Relaxed structures from a DFT study of these cases:
- (cyclopentadienyl)tris(dimethylamido)hafnium adsorbed on a full inhibitor layer of hexafluoroacetylacetone (enol) (bound by Hhfac + OH* → C5HO2F6* + H2O; 2.5 per nm²) on amorphous HfO2 with 6.7 OH per nm²
- the reaction [C5HF6O2]* + HfCp(NMe2)3 → NMe2* + [C5HF6O2]Hf(C5H5)(NMe2)2* (HfCp(NMe2)3 = (cyclopentadienyl)tris(dimethylamido)hafnium) at a full inhibitor layer of hexafluoroacetylacetone (enol) (bound by Hhfac + OH* → C5HO2F6* + H2O; 2.5 per nm²) on amorphous HfO2 with 6.7 OH per nm²
- the reaction O-H* + HfCp(NMe2)3 → O-Hf(C5H5)(NMe2)2* + HNMe2 (HfCp(NMe2)3 = (cyclopentadienyl)tris(dimethylamido)hafnium) at a full inhibitor layer of hexafluoroacetylacetone (enol) (bound by Hhfac + OH* → C5HO2F6* + H2O; 2.5 per nm²) on amorphous HfO2 with 6.7 OH per nm²
- (cyclopentadienyl)tris(dimethylamido)hafnium adsorbed on a full inhibitor layer of hexafluoroacetylacetone (enol) (bound by Hhfac + OH* → C5HO2F6* + H2O; 2.5 per nm²), less one molecule per cell, on amorphous HfO2 with 6.7 OH per nm²
- the reaction O-H* + HfCp(NMe2)3 → O-Hf(C5H5)(NMe2)2* + HNMe2 (HfCp(NMe2)3 = (cyclopentadienyl)tris(dimethylamido)hafnium) at a full inhibitor layer of hexafluoroacetylacetone (enol) (bound by Hhfac + OH* → C5HO2F6* + H2O; 2.5 per nm²), less one molecule per cell, on amorphous HfO2 with 6.7 OH per nm²
- the reaction [C5HF6O2]* + HfCp(NMe2)3 → NMe2* + [C5HF6O2]Hf(C5H5)(NMe2)2* (HfCp(NMe2)3 = (cyclopentadienyl)tris(dimethylamido)hafnium) at a full inhibitor layer of hexafluoroacetylacetone (enol) (bound by Hhfac + OH* → C5HO2F6* + H2O; 2.5 per nm²), less one molecule per cell, on amorphous HfO2 with 6.7 OH per nm²

They can include metastable forms and reference structures, such as a clean host or a free molecule. Learned potentials proposed many of the starting structures, and made any amorphous part.

A slab (C26F18H37Hf29N3O66), relaxed in r2SCAN+rVV10 with the first 49 atoms held:
179
Lattice="11.0452 0 0 -0.3012 10.8186 0 0 0 35" pbc="T T F"
H 3.936 6.808 6
O 4.147 7.473 6.655
H 0.503 1.544 7.021
H 2.618 3.776 7.005
O 1.034 0.885 7.479
O 1.971 3.436 7.627
H 6.892 8.544 7.691
O 1.544 9.102 7.87
O 9.528 8.735 8.066
Hf 3.057 7.979 8.209
H 4.377 10.627 8.22
O 2.018 6.307 8.3
O 4.565 9.685 8.311
O 6.901 8.257 8.61
Hf -0.088 9.996 8.559
O 10.165 4.413 8.75
Hf 2.333 1.742 8.914
O 4.261 1.958 8.916
Hf 1.026 4.792 8.981
H 6.879 6.044 8.958
O 9.872 0.572 9.287
O 6.962 5.309 9.578
O 7.571 2.533 9.751
Hf 8.725 8.243 9.782
O 1.72 0.124 9.932
Hf 5.617 9.168 10.042
O 1.548 3.061 10.13
Hf 8.717 4.309 10.109
O 3.958 7.954 10.117
Hf 5.618 2.347 10.356
O 9.403 6.454 10.389
O 10.53 9.066 10.431
O 5.564 0.263 10.567
Hf 8.797 1.012 10.78
O 7.66 9.826 10.836
O 0.983 5.385 10.872
O 5.046 4.194 10.951
O 6.887 7.56 10.973
O 9.74 2.813 11.216
Hf 6.206 5.764 11.69
O 1.466 8.172 11.661
Hf 0.733 10.249 11.7
Hf -0.152 6.857 11.828
Hf 0.517 3.438 11.92
O 7.726 4.499 11.956
O 4.279 2.079 12.061
O 6.846 1.814 12.203
Hf 3.387 7.977 12.179
O 5.192 9.052 12.168
O 9.959 0.183 12.259
O 0.998 1.5 12.349
O 4.187 6.145 12.383
O 10.283 5.043 12.597
O 2.792 10.171 12.576
Hf 5.156 0.312 12.651
Hf 7.387 8.706 12.73
Hf 4.047 3.925 12.835
O 9.412 8.119 12.775
O 2.062 4.12 13.207
O 6.838 6.863 13.435
O 6.686 10.469 13.504
Hf 7.405 3.192 13.607
O 5.779 4.366 13.634
O 0.427 9.909 13.715
O 0.391 6.873 13.909
Hf 10.744 1.073 13.983
O -0.043 3.156 14.196
O 8.824 1.791 14.298
O 3.038 8.059 14.277
O 4.427 0.202 14.546
Hf 10.258 5.148 14.576
O 3.776 2.774 14.681
Hf 10.136 8.635 14.725
Hf 2.248 10.126 14.734
O 8.277 4.775 14.798
O 7.913 8.729 14.82
O 1.528 1.185 15.041
O 6.49 1.954 15.095
Hf 1.88 3.308 15.113
H 4.879 7.316 15.14
Hf 7.843 0.207 15.159
Hf 7.506 6.71 15.336
Hf 1.847 6.863 15.422
O 9.559 10.535 15.361
O 3.228 5.222 15.56
O 9.531 6.857 15.613
O 0.787 5.033 15.83
O 5.451 6.949 15.841
O 0.93 8.647 15.85
Hf 4.753 1.568 16.038
O 6.424 0.041 16.64
O 3.106 10.581 16.653
O 5.229 3.647 16.836
H 6.194 3.677 16.775
Hf 4.469 5.546 17.001
O 2.662 2.534 17.068
F 0.029 2.651 17.143
O 7.115 5.481 17.185
O 2.963 7.154 17.191
H 5.975 10.081 17.186
O 7.691 8.096 17.278
H 2.504 10.592 17.406
H 3.087 8.053 17.513
F 0.311 0.591 17.771
C 0.594 1.861 18.082
C 2.118 2.039 18.11
F 7.91 3.082 18.161
O 4.961 1.521 18.297
C 7.82 5.446 18.257
C 8.322 7.789 18.298
O 3.203 4.858 18.637
F 8.485 10.129 18.715
C 8.522 6.487 18.807
O 5.236 6.659 18.786
F 10.299 8.934 18.801
C 7.761 4.113 19.008
C 8.978 8.946 19.075
C 2.776 1.571 19.221
F 0.003 2.129 19.249
F 0.591 4.782 19.163
C 4.185 1.499 19.259
F 6.556 3.986 19.599
C 2.783 5.493 19.64
H 9.092 6.34 19.712
C 4.657 6.986 19.851
F 8.695 4.01 19.955
F 5.872 9.005 19.976
H 2.214 1.294 20.102
C 1.43 5.009 20.178
C 3.418 6.537 20.301
F 8.841 8.817 20.402
H 0.191 0.052 20.615
F 6.144 1.264 20.579
C 4.823 1.363 20.653
C 5.455 7.965 20.722
H 8.718 1.122 20.939
F 1.571 3.871 20.876
F 0.855 5.909 20.991
H 0.577 8.343 21.113
H 2.98 6.965 21.189
F 6.541 7.348 21.212
F 4.347 0.277 21.283
F 4.519 2.438 21.406
C 0.496 10.536 21.443
F 4.749 8.439 21.748
C 0.843 9.196 21.718
H 10.028 1.814 21.912
C 9.039 1.359 21.965
H 6.947 10.23 21.994
H 10.051 7.179 22.091
H 8.345 2.124 22.346
C 1.335 0.529 22.471
H 1.235 1.601 22.562
N 9.04 0.185 22.815
H 8.643 6.486 22.899
C 1.59 9.174 22.922
C 7.383 10.496 22.966
C 9.647 6.909 23.064
H 7.026 0.434 23.418
H 1.985 8.295 23.411
C 1.712 10.504 23.383
H 10.268 6.098 23.479
H 7.366 9.606 23.598
Hf 10.299 9.954 23.598
N 9.599 8.054 23.949
H 2.525 0.005 24.278
H 7.941 7.326 25.042
C 8.973 7.673 25.203
H 9.231 1.423 25.323
N 10.335 10.705 25.486
H 9.514 6.845 25.689
H 8.942 8.515 25.895
C 9.943 1.025 26.045
H 0.743 9.271 26.004
H 10.64 1.832 26.324
C 0.229 10.138 26.432
H 1.297 0.046 26.741
H 9.393 0.748 26.958
H 10.765 9.793 27.345

A slab (C26F18H37Hf29N3O66), relaxed in r2SCAN+rVV10 with the first 49 atoms held:
179
Lattice="11.0452 0 0 -0.3012 10.8186 0 0 0 35" pbc="T T F"
H 3.936 6.808 6
O 4.147 7.473 6.655
H 0.503 1.544 7.021
H 2.618 3.776 7.005
O 1.034 0.885 7.479
O 1.971 3.436 7.627
H 6.892 8.544 7.691
O 1.544 9.102 7.87
O 9.528 8.735 8.066
Hf 3.057 7.979 8.209
H 4.377 10.627 8.22
O 2.018 6.307 8.3
O 4.565 9.685 8.311
O 6.901 8.257 8.61
Hf -0.088 9.996 8.559
O 10.165 4.413 8.75
Hf 2.333 1.742 8.914
O 4.261 1.958 8.916
Hf 1.026 4.792 8.981
H 6.879 6.044 8.958
O 9.872 0.572 9.287
O 6.962 5.309 9.578
O 7.571 2.533 9.751
Hf 8.725 8.243 9.782
O 1.72 0.124 9.932
Hf 5.617 9.168 10.042
O 1.548 3.061 10.13
Hf 8.717 4.309 10.109
O 3.958 7.954 10.117
Hf 5.618 2.347 10.356
O 9.403 6.454 10.389
O 10.53 9.066 10.431
O 5.564 0.263 10.567
Hf 8.797 1.012 10.78
O 7.66 9.826 10.836
O 0.983 5.385 10.872
O 5.046 4.194 10.951
O 6.887 7.56 10.973
O 9.74 2.813 11.216
Hf 6.206 5.764 11.69
O 1.466 8.172 11.661
Hf 0.733 10.249 11.7
Hf -0.152 6.857 11.828
Hf 0.517 3.438 11.92
O 7.726 4.499 11.956
O 4.279 2.079 12.061
O 6.846 1.814 12.203
Hf 3.387 7.977 12.179
O 5.192 9.052 12.168
O 9.959 0.184 12.26
O 0.998 1.5 12.35
O 4.187 6.144 12.383
O 10.284 5.041 12.596
O 2.792 10.172 12.574
Hf 5.155 0.312 12.65
Hf 7.387 8.706 12.73
Hf 4.047 3.925 12.837
O 9.411 8.119 12.776
O 2.062 4.115 13.209
O 6.837 6.863 13.435
O 6.685 10.469 13.503
Hf 7.406 3.192 13.607
O 5.779 4.366 13.636
O 0.426 9.911 13.714
O 0.391 6.873 13.906
Hf 10.745 1.074 13.984
O -0.042 3.156 14.203
O 8.825 1.793 14.296
O 3.037 8.061 14.273
O 4.426 0.202 14.547
Hf 10.26 5.147 14.576
O 3.779 2.773 14.684
Hf 10.134 8.636 14.726
Hf 2.246 10.127 14.733
O 8.28 4.775 14.795
O 7.913 8.729 14.822
O 1.53 1.184 15.046
O 6.492 1.956 15.1
Hf 1.883 3.309 15.118
H 4.883 7.32 15.145
Hf 7.845 0.207 15.157
Hf 7.509 6.707 15.335
Hf 1.846 6.867 15.419
O 9.56 10.537 15.363
O 3.222 5.218 15.551
O 9.533 6.857 15.613
O 0.787 5.037 15.833
O 5.454 6.943 15.841
O 0.927 8.648 15.847
Hf 4.756 1.563 16.041
O 6.427 0.03 16.633
O 3.106 10.562 16.656
H 6.185 3.679 16.791
O 5.22 3.642 16.856
Hf 4.46 5.544 16.993
O 2.691 2.516 17.073
F 0.066 2.659 17.157
O 7.116 5.471 17.172
O 2.992 7.193 17.161
H 5.987 10.075 17.187
O 7.695 8.087 17.29
H 3.152 8.105 17.425
H 2.497 10.573 17.402
F 0.327 0.604 17.811
C 0.626 1.875 18.106
C 2.152 2.038 18.125
F 7.941 3.066 18.085
C 7.825 5.424 18.241
O 4.988 1.486 18.3
C 8.325 7.768 18.308
O 3.077 4.905 18.568
C 8.521 6.462 18.805
O 5.213 6.562 18.816
F 10.304 8.928 18.772
F 8.472 10.099 18.784
C 7.796 4.074 18.962
F 0.467 4.867 19.001
C 8.995 8.913 19.091
C 2.809 1.567 19.237
C 4.217 1.453 19.266
F 0.044 2.166 19.271
C 2.651 5.57 19.547
F 6.611 3.911 19.58
H 9.098 6.305 19.703
F 8.756 3.962 19.882
C 4.612 6.922 19.86
C 1.248 5.177 20.034
H 2.241 1.288 20.116
F 5.93 8.865 20.074
C 3.324 6.567 20.246
F 8.908 8.746 20.419
F 6.173 1.063 20.568
C 4.858 1.23 20.65
F 0.653 6.168 20.719
H 10.966 0.113 20.776
C 5.447 7.822 20.774
F 1.321 4.11 20.85
H 2.876 7.018 21.117
F 4.327 0.146 21.238
F 6.491 7.124 21.248
F 4.615 2.288 21.448
C 0.276 10.777 21.619
H 9.619 1.872 21.656
F 4.756 8.295 21.811
H 0.227 8.567 21.857
H 1.18 2.028 22.193
C 0.598 9.523 22.193
H 7.171 9.468 22.285
C 1.243 0.963 22.363
H 8.164 2.549 22.386
C 9.249 2.423 22.522
H 9.695 3.43 22.498
H 8.852 7.55 22.657
C 7.395 9.728 23.327
C 1.46 9.753 23.289
C 1.974 0.33 23.394
H 7.204 10.794 23.453
C 9.013 7.99 23.653
N 8.769 9.417 23.674
N 9.545 1.733 23.761
H 1.876 9.001 23.944
Hf 10.247 10.786 23.939
H 10.039 7.763 23.958
H 6.69 9.173 23.963
H 2.596 0.822 24.126
H 8.344 7.464 24.35
H 7.912 2.573 24.808
C 9.006 2.473 24.887
H 9.417 3.494 24.933
H 9.232 1.968 25.826
H 1.114 1.49 25.949
N 10.57 10.643 25.945
H 9.32 9.011 26.345
C 0.76 0.702 26.619
C 10.03 9.658 26.859
H 1.64 0.163 27.003
H -0.224 9.028 27.296
H 0.284 1.2 27.477
H 9.505 10.139 27.698

A slab (C26F18H37Hf29N3O66), relaxed in r2SCAN+rVV10 with the first 49 atoms held:
179
Lattice="11.0452 0 0 -0.3012 10.8186 0 0 0 35" pbc="T T F"
H 3.936 6.808 6
O 4.147 7.473 6.655
H 0.503 1.544 7.021
H 2.618 3.776 7.005
O 1.034 0.885 7.479
O 1.971 3.436 7.627
H 6.892 8.544 7.691
O 1.544 9.102 7.87
O 9.528 8.735 8.066
Hf 3.057 7.979 8.209
H 4.377 10.627 8.22
O 2.018 6.307 8.3
O 4.565 9.685 8.311
O 6.901 8.257 8.61
Hf -0.088 9.996 8.559
O 10.165 4.413 8.75
Hf 2.333 1.742 8.914
O 4.261 1.958 8.916
Hf 1.026 4.792 8.981
H 6.879 6.044 8.958
O 9.872 0.572 9.287
O 6.962 5.309 9.578
O 7.571 2.533 9.751
Hf 8.725 8.243 9.782
O 1.72 0.124 9.932
Hf 5.617 9.168 10.042
O 1.548 3.061 10.13
Hf 8.717 4.309 10.109
O 3.958 7.954 10.117
Hf 5.618 2.347 10.356
O 9.403 6.454 10.389
O 10.53 9.066 10.431
O 5.564 0.263 10.567
Hf 8.797 1.012 10.78
O 7.66 9.826 10.836
O 0.983 5.385 10.872
O 5.046 4.194 10.951
O 6.887 7.56 10.973
O 9.74 2.813 11.216
Hf 6.206 5.764 11.69
O 1.466 8.172 11.661
Hf 0.733 10.249 11.7
Hf -0.152 6.857 11.828
Hf 0.517 3.438 11.92
O 7.726 4.499 11.956
O 4.279 2.079 12.061
O 6.846 1.814 12.203
Hf 3.387 7.977 12.179
O 5.192 9.052 12.168
O 9.959 0.183 12.259
O 0.998 1.499 12.349
O 4.187 6.145 12.383
O 10.283 5.043 12.597
O 2.792 10.17 12.576
Hf 5.156 0.312 12.65
Hf 7.387 8.707 12.729
Hf 4.046 3.925 12.836
O 9.413 8.119 12.775
O 2.062 4.121 13.207
O 6.838 6.863 13.434
O 6.686 10.47 13.503
Hf 7.406 3.192 13.607
O 5.779 4.367 13.634
O 0.427 9.909 13.715
O 0.39 6.873 13.911
Hf 10.744 1.072 13.982
O -0.043 3.156 14.196
O 8.824 1.791 14.297
O 3.04 8.058 14.279
O 4.426 0.202 14.545
Hf 10.257 5.148 14.577
O 3.776 2.774 14.68
Hf 10.136 8.634 14.726
Hf 2.248 10.125 14.735
O 8.276 4.775 14.801
O 7.913 8.73 14.818
O 1.528 1.185 15.042
O 6.49 1.955 15.095
Hf 1.88 3.308 15.113
H 4.873 7.322 15.137
Hf 7.842 0.208 15.159
Hf 7.503 6.712 15.334
Hf 1.848 6.861 15.423
O 9.558 10.535 15.361
O 3.231 5.222 15.563
O 9.529 6.857 15.614
O 0.787 5.032 15.83
O 5.447 6.955 15.835
O 0.931 8.646 15.85
Hf 4.753 1.568 16.037
O 6.423 0.042 16.64
O 3.108 10.581 16.653
O 5.229 3.646 16.833
H 6.192 3.674 16.759
Hf 4.475 5.55 17.002
O 2.664 2.53 17.069
F 0.031 2.651 17.148
O 7.097 5.491 17.184
O 2.957 7.146 17.197
H 5.971 10.08 17.182
O 7.685 8.101 17.275
H 2.508 10.59 17.407
H 3.075 8.042 17.528
F 0.313 0.586 17.762
C 0.596 1.854 18.081
C 2.12 2.032 18.11
F 7.903 3.088 18.149
O 4.964 1.525 18.299
C 7.808 5.451 18.254
C 8.313 7.794 18.297
O 3.227 4.85 18.647
F 8.47 10.132 18.719
C 8.513 6.49 18.804
O 5.234 6.683 18.782
F 10.287 8.943 18.801
C 7.753 4.116 19
C 8.966 8.95 19.077
C 2.778 1.563 19.22
F 0.614 4.756 19.192
C 4.188 1.501 19.26
F 0.005 2.114 19.25
F 6.552 3.986 19.595
C 2.804 5.481 19.652
H 9.084 6.34 19.707
C 4.656 7.003 19.849
F 8.692 4.012 19.942
F 5.861 9.03 19.972
H 2.216 1.283 20.1
C 1.461 4.979 20.201
C 3.427 6.536 20.307
F 8.83 8.818 20.403
H 0.221 0.056 20.628
F 6.147 1.269 20.58
C 4.828 1.386 20.655
C 5.444 7.991 20.718
H 8.719 1.1 20.899
F 1.619 3.836 20.887
F 0.888 5.867 21.028
H 0.524 8.321 21.082
H 2.988 6.959 21.197
F 6.529 7.379 21.216
F 4.339 0.324 21.313
F 4.539 2.484 21.382
C 0.505 10.507 21.456
F 4.731 8.467 21.74
C 0.808 9.152 21.707
H 10.053 1.792 21.838
C 9.057 1.354 21.915
H 6.924 10.247 22.049
H 10.097 7.117 22.09
H 8.38 2.135 22.289
C 1.349 0.462 22.51
H 1.277 1.535 22.623
N 9.051 0.201 22.791
H 8.573 6.528 22.757
C 1.533 9.082 22.923
C 9.584 6.878 23.018
C 7.388 10.552 22.996
H 7.057 0.525 23.426
H 1.892 8.18 23.399
C 1.687 10.398 23.415
H 10.105 6.029 23.486
Hf 10.265 9.922 23.591
H 7.364 9.694 23.671
N 9.528 8.027 23.897
H 2.197 10.683 24.323
H 7.743 7.389 24.841
C 8.775 7.683 25.091
H 9.219 1.417 25.292
N 10.253 10.64 25.494
H 9.228 6.83 25.62
H 8.729 8.526 25.78
C 9.886 0.983 26.037
H 0.577 9.142 26.056
H 10.601 1.759 26.352
C 0.085 10.029 26.47
H 0.871 10.719 26.814
H 9.289 0.722 26.924
H 10.574 9.701 27.361

A slab (C15F18H14Hf28O66), relaxed in r2SCAN+rVV10 with the first 49 atoms held:
141
Lattice="11.0452 0 0 -0.3012 10.8186 0 0 0 30" pbc="T T F"
H 3.936 6.808 6
O 4.147 7.473 6.655
H 0.503 1.544 7.021
H 2.618 3.776 7.005
O 1.034 0.885 7.479
O 1.971 3.436 7.627
H 6.892 8.544 7.691
O 1.544 9.102 7.87
O 9.528 8.735 8.066
Hf 3.057 7.979 8.209
H 4.377 10.627 8.22
O 2.018 6.307 8.3
O 4.565 9.685 8.312
O 6.901 8.257 8.61
Hf -0.088 9.996 8.559
O 10.165 4.413 8.75
Hf 2.333 1.742 8.914
O 4.261 1.958 8.916
Hf 1.026 4.792 8.981
H 6.879 6.044 8.958
O 9.872 0.572 9.287
O 6.962 5.309 9.578
O 7.571 2.533 9.751
Hf 8.725 8.243 9.782
O 1.72 0.124 9.932
Hf 5.617 9.168 10.042
O 1.548 3.061 10.13
Hf 8.717 4.309 10.109
O 3.958 7.954 10.117
Hf 5.618 2.347 10.356
O 9.403 6.454 10.389
O 10.53 9.066 10.431
O 5.564 0.263 10.567
Hf 8.797 1.012 10.78
O 7.66 9.826 10.836
O 0.983 5.385 10.872
O 5.046 4.194 10.951
O 6.887 7.56 10.973
O 9.74 2.813 11.216
Hf 6.206 5.764 11.69
O 1.466 8.172 11.661
Hf 0.733 10.249 11.7
Hf -0.152 6.857 11.828
Hf 0.517 3.438 11.92
O 7.726 4.499 11.956
O 4.279 2.079 12.061
O 6.846 1.814 12.203
Hf 3.387 7.977 12.179
O 5.192 9.052 12.168
O 9.958 0.184 12.26
O 0.997 1.499 12.349
O 4.188 6.144 12.383
O 10.284 5.043 12.596
O 2.792 10.171 12.575
Hf 5.156 0.312 12.652
Hf 7.388 8.708 12.729
Hf 4.047 3.924 12.836
O 9.413 8.119 12.775
O 2.063 4.118 13.208
O 6.839 6.863 13.431
O 6.685 10.47 13.505
Hf 7.404 3.191 13.608
O 5.778 4.366 13.638
O 0.426 9.91 13.714
O 0.391 6.873 13.91
Hf 10.743 1.073 13.983
O -0.043 3.156 14.198
O 8.822 1.791 14.301
O 3.039 8.058 14.275
O 4.427 0.196 14.549
Hf 10.259 5.148 14.576
O 3.774 2.768 14.685
Hf 10.138 8.633 14.725
Hf 2.246 10.123 14.734
O 8.279 4.774 14.796
O 7.912 8.729 14.82
O 1.526 1.184 15.044
O 6.484 1.953 15.094
Hf 1.88 3.307 15.114
H 4.873 7.332 15.133
Hf 7.843 0.208 15.16
Hf 7.505 6.711 15.33
Hf 1.851 6.859 15.423
O 9.558 10.534 15.36
O 3.232 5.219 15.557
O 9.53 6.855 15.61
O 0.789 5.034 15.831
O 5.449 6.96 15.827
O 0.933 8.646 15.847
Hf 4.751 1.561 16.043
O 6.428 0.048 16.649
O 3.1 10.578 16.656
O 5.218 3.634 16.843
H 6.18 3.662 16.751
Hf 4.484 5.549 16.992
O 2.65 2.526 17.079
F 0.015 2.666 17.158
O 7.083 5.483 17.163
O 2.982 7.168 17.178
H 5.991 10.099 17.212
O 7.703 8.086 17.283
H 2.489 10.594 17.4
H 3.128 8.075 17.466
F 0.301 0.601 17.764
C 0.577 1.868 18.092
C 2.102 2.045 18.123
F 7.912 3.062 18.056
C 7.814 5.42 18.22
O 4.938 1.504 18.318
C 8.344 7.757 18.29
O 3.191 4.884 18.614
F 10.335 8.9 18.733
C 8.536 6.443 18.774
O 5.247 6.648 18.782
F 8.512 10.083 18.768
C 7.773 4.068 18.936
F 0.583 4.825 19.059
C 9.031 8.895 19.071
C 2.755 1.583 19.243
C 4.164 1.492 19.281
F -0.011 2.123 19.26
F 6.581 3.916 19.546
C 2.759 5.54 19.598
H 9.129 6.273 19.658
C 4.662 6.989 19.84
F 8.726 3.944 19.86
F 5.919 8.985 19.971
H 2.181 1.336 20.124
C 1.374 5.104 20.098
C 3.409 6.567 20.273
F 8.958 8.725 20.398
F 6.099 1.095 20.611
C 4.804 1.368 20.677
C 5.471 7.957 20.713
F 0.777 6.058 20.827
F 1.473 4.006 20.864
H 2.965 6.999 21.155
F 6.537 7.319 21.219
F 4.645 2.523 21.349
F 4.2 0.399 21.391
F 4.764 8.456 21.729

A slab (C21F12H37Hf29N3O65), relaxed in r2SCAN+rVV10 with the first 49 atoms held:
167
Lattice="11.0452 0 0 -0.3012 10.8186 0 0 0 32.5" pbc="T T F"
H 3.936 6.808 6
O 4.147 7.473 6.655
H 0.503 1.544 7.021
H 2.618 3.776 7.005
O 1.034 0.885 7.479
O 1.971 3.436 7.627
H 6.892 8.544 7.691
O 1.544 9.102 7.869
O 9.528 8.735 8.066
Hf 3.057 7.979 8.209
H 4.377 10.627 8.22
O 2.018 6.307 8.3
O 4.565 9.685 8.312
O 6.901 8.257 8.61
Hf -0.088 9.996 8.559
O 10.165 4.413 8.75
Hf 2.333 1.742 8.914
O 4.261 1.958 8.916
Hf 1.026 4.792 8.981
H 6.879 6.044 8.958
O 9.872 0.572 9.287
O 6.962 5.309 9.578
O 7.571 2.533 9.751
Hf 8.725 8.243 9.782
O 1.72 0.124 9.932
Hf 5.617 9.168 10.042
O 1.548 3.061 10.13
Hf 8.717 4.309 10.109
O 3.958 7.954 10.117
Hf 5.618 2.347 10.356
O 9.403 6.454 10.389
O 10.53 9.066 10.431
O 5.564 0.263 10.567
Hf 8.797 1.012 10.78
O 7.66 9.826 10.836
O 0.983 5.385 10.872
O 5.046 4.194 10.951
O 6.887 7.56 10.973
O 9.74 2.813 11.216
Hf 6.206 5.764 11.69
O 1.466 8.172 11.661
Hf 0.733 10.249 11.7
Hf -0.152 6.857 11.828
Hf 0.517 3.438 11.92
O 7.726 4.499 11.956
O 4.279 2.079 12.061
O 6.846 1.814 12.203
Hf 3.387 7.977 12.179
O 5.192 9.052 12.168
O 9.952 0.181 12.258
O 0.991 1.494 12.351
O 4.191 6.144 12.383
O 10.289 5.05 12.601
O 2.789 10.177 12.564
Hf 5.15 0.313 12.652
Hf 7.401 8.712 12.731
O 9.412 8.129 12.808
Hf 4.063 3.937 12.858
O 2.075 4.094 13.192
O 6.881 6.84 13.363
O 6.696 10.462 13.503
Hf 7.415 3.172 13.605
O 5.801 4.372 13.66
O 0.42 9.912 13.723
O 0.398 6.869 13.924
Hf 10.739 1.063 13.986
O -0.046 3.154 14.184
O 8.822 1.766 14.307
O 3.055 8.096 14.269
O 4.431 0.207 14.542
Hf 10.289 5.15 14.582
O 3.788 2.766 14.732
Hf 2.251 10.116 14.733
O 8.319 4.717 14.777
Hf 10.141 8.614 14.766
O 7.874 8.7 14.906
H 4.844 7.572 15.03
O 1.51 1.2 15.06
O 6.491 1.942 15.091
Hf 1.883 3.289 15.1
Hf 7.83 0.191 15.168
Hf 7.46 6.611 15.237
O 3.365 5.307 15.421
Hf 1.904 6.837 15.413
O 9.55 10.519 15.38
O 9.484 6.832 15.617
O 5.444 7.152 15.67
O 0.847 5.021 15.809
O 0.958 8.636 15.84
Hf 4.78 1.56 16.064
O 3.086 10.645 16.622
O 6.413 0.068 16.681
H 7.059 4.618 16.937
O 6.773 5.539 16.924
Hf 4.6 5.685 16.909
O 5.036 3.571 17.007
F 10.821 2.738 17.087
O 2.4 2.675 17.175
O 2.921 6.969 17.236
H 5.86 10.097 17.172
H 2.533 10.553 17.404
H 5.019 3.364 17.949
H 2.688 7.518 17.996
C 1.824 2.145 18.158
C 0.284 2.184 18.199
F 10.828 0.946 18.298
O 5.418 7.374 18.292
O 4.672 1.39 18.419
H 9.915 6.381 18.39
H 10.089 9.043 18.401
C 10.716 6.955 18.831
C 10.803 8.362 18.839
O 4.121 5.049 18.974
C 2.427 1.495 19.226
F 10.887 2.892 19.249
C 3.798 1.207 19.289
F 6.438 9.658 19.256
C 0.807 6.437 19.492
C 5.633 7.43 19.515
C 0.95 8.727 19.502
F 7.869 8.082 19.607
H 1.031 5.394 19.654
H 1.288 9.734 19.691
C 1.608 7.534 19.909
C 6.636 8.518 19.929
H 9.502 4.842 20.039
H 1.798 1.196 20.055
C 4.406 5.449 20.141
H 9.449 10.339 20.059
F 3.895 9.938 20.308
C 5.133 6.568 20.503
H 2.53 7.483 20.47
C 4.27 0.455 20.554
H 7.828 5.04 20.589
F 5.523 0.746 20.871
C 8.88 4.991 20.92
F 2.613 4.231 21.107
C 9.434 10.582 21.12
F 4.588 3.339 21.153
C 3.917 4.505 21.244
F 6.614 8.789 21.236
H 10.346 0.67 21.271
Hf 10.656 7.646 21.346
H 8.701 0.036 21.382
H 5.341 6.762 21.543
F 3.493 0.693 21.62
H 8.972 4.094 21.552
N 9.266 6.183 21.636
N 9.912 9.478 21.926
F 4.11 4.989 22.474
H 7.37 6.398 22.565
H 1.792 9.077 22.654
C 8.441 6.351 22.819
N 0.791 7.249 22.954
H 2.856 7.727 23.102
C 1.861 8.173 23.268
C 9.786 9.825 23.332
H 8.69 7.272 23.353
H 0.063 5.365 23.5
H 8.57 5.513 23.52
H 8.735 9.996 23.612
H 10.335 10.751 23.565
H 1.817 5.544 23.678
C 0.853 6.063 23.78
H 10.184 9.033 23.968
H 1.822 8.492 24.32
H 0.733 6.311 24.846
